Relaxed point defects in ZnOs3Si4Ir2 (R-3m)

Each is one defect in a periodic cell, named by the atoms that it adds and removes. Nearby atoms may have rearranged, and its site needn't be the most stable one. Unless it was free, the lattice is the bulk crystal's, which may come from another functional.

One interstitial H atom (HIr6Os9Si12Zn3), relaxed in r2SCAN with the lattice free:
31
Lattice="-6.2318 -3.49 -0.0323 0.1006 -7.1544 0.0351 0.0016 4.7276 8.677" pbc="T T T"
Zn -4.118 -7.104 0.029
Zn -2.058 -3.527 0.023
H -1.052 -1.782 0.027
Zn -0.046 -0.037 0.031
Ir -4.146 -2.339 0.938
Ir -2.004 -5.977 0.988
Ir -6.089 -5.969 1.136
Si 0.082 -4.836 1.784
Si -4.084 -4.728 1.755
Si -2.09 -1.18 1.853
Os -2.053 -3.581 2.675
Os -6.195 -3.524 2.665
Os -3.997 -7.179 2.758
Si -4.14 -2.363 3.522
Si -2.003 -5.966 3.564
Si 0.053 -2.418 3.603
Os 0.017 -4.773 4.36
Os -4.117 -4.74 4.367
Os -2.019 -1.218 4.406
Si -2.055 -3.573 5.163
Si -4.195 0.036 5.177
Si 0.001 -0.025 5.202
Os -4.236 -2.301 5.976
Os -2.139 1.197 6.034
Os 0.051 -2.41 6.091
Si -0.012 2.344 6.878
Si -4.15 -4.753 6.979
Si -2.084 -1.154 6.983
Ir -2.144 -3.512 7.598
Ir -4.189 0.013 7.761
Ir 0.002 -0.014 7.778
